Relaxed point defects in Co5Ga (C2/m)

Each is one defect in a periodic cell, named by the atoms that it adds and removes. Nearby atoms may have rearranged, and its site needn't be the most stable one. Unless it was free, the lattice is the bulk crystal's, which may come from another functional.

One interstitial Si atom (Co60Ga12Si, net moment 101.4 μB), relaxed in r2SCAN with the lattice free:
73
Lattice="-4.7492 0 -9.5604 10.355 5.4143 4.7027 20.7101 0 9.4054" pbc="T T T"
Co 0.849 1.839 -6.396
Co 3.299 1.832 -5.556
Co 1.727 0.242 -4.751
Co 5.633 1.761 -4.813
Co 3.983 3.603 -3.95
Co 6.4 3.603 -3.309
Co 2.432 1.852 -3.178
Ga 8.739 3.603 -2.518
Ga 0.81 0.024 -2.379
Ga 4.823 1.785 -2.439
Co 7.217 1.798 -1.674
Co 7.217 5.409 -1.674
Co 5.641 0.011 -0.858
Co 5.606 3.603 -0.856
Co 13.618 3.603 -0.865
Co 9.689 1.885 -0.833
Co 9.689 5.321 -0.833
Si 11.356 3.603 -0.322
Co 8.007 0.022 -0.122
Co 15.988 0.031 -0.111
Co 3.987 1.83 -0.068
Co 7.929 3.603 -0.113
Co 15.96 3.603 -0.128
Co 12.082 1.55 -0.048
Co 2.371 0.013 0.734
Co 6.359 1.807 0.656
Co 14.354 1.805 0.66
Co 14.354 5.402 0.66
Co 9.906 3.603 1.215
Co 4.74 0.106 1.442
Co 16.778 1.816 1.412
Co 16.778 5.391 1.412
Co 8.701 1.686 1.52
Co 12.755 3.603 1.498
Ga 19.174 1.8 2.224
Ga 19.174 5.406 2.224
Ga 15.178 0.007 2.264
Ga 11.165 1.768 2.324
Ga 7.245 3.603 2.325
Ga 15.149 3.603 2.279
Co 17.597 3.603 2.942
Co 21.559 5.367 3.009
Co 13.566 1.801 3.122
Co 13.566 5.405 3.122
Co 9.607 3.603 3.416
Co 15.996 1.781 3.845
Co 24.009 5.374 3.85
Co 12.01 3.603 3.938
Co 19.965 3.603 3.851
Co 18.362 1.77 4.581
Co 22.347 3.603 4.61
Co 14.386 3.603 4.692
Co 16.849 3.603 5.133
Co 12.726 1.779 5.437
Co 20.694 1.82 5.373
Co 20.694 5.386 5.373
Co 15.095 1.686 6.145
Co 19.056 0.106 6.223
Co 19.093 3.603 6.212
Co 23.142 5.355 6.227
Ga 21.48 3.603 7.02
Ga 17.5 1.798 7.054
Co 15.871 3.603 7.14
Ga 17.5 5.408 7.054
Co 23.895 3.603 7.829
Co 19.907 1.801 7.885
Co 19.907 5.405 7.885
Co 22.334 1.809 8.639
Co 22.334 5.397 8.639
Co 24.697 5.377 9.338
Co 23.092 3.603 10.122
Co 27.069 5.399 10.062
Co 25.513 3.603 10.903
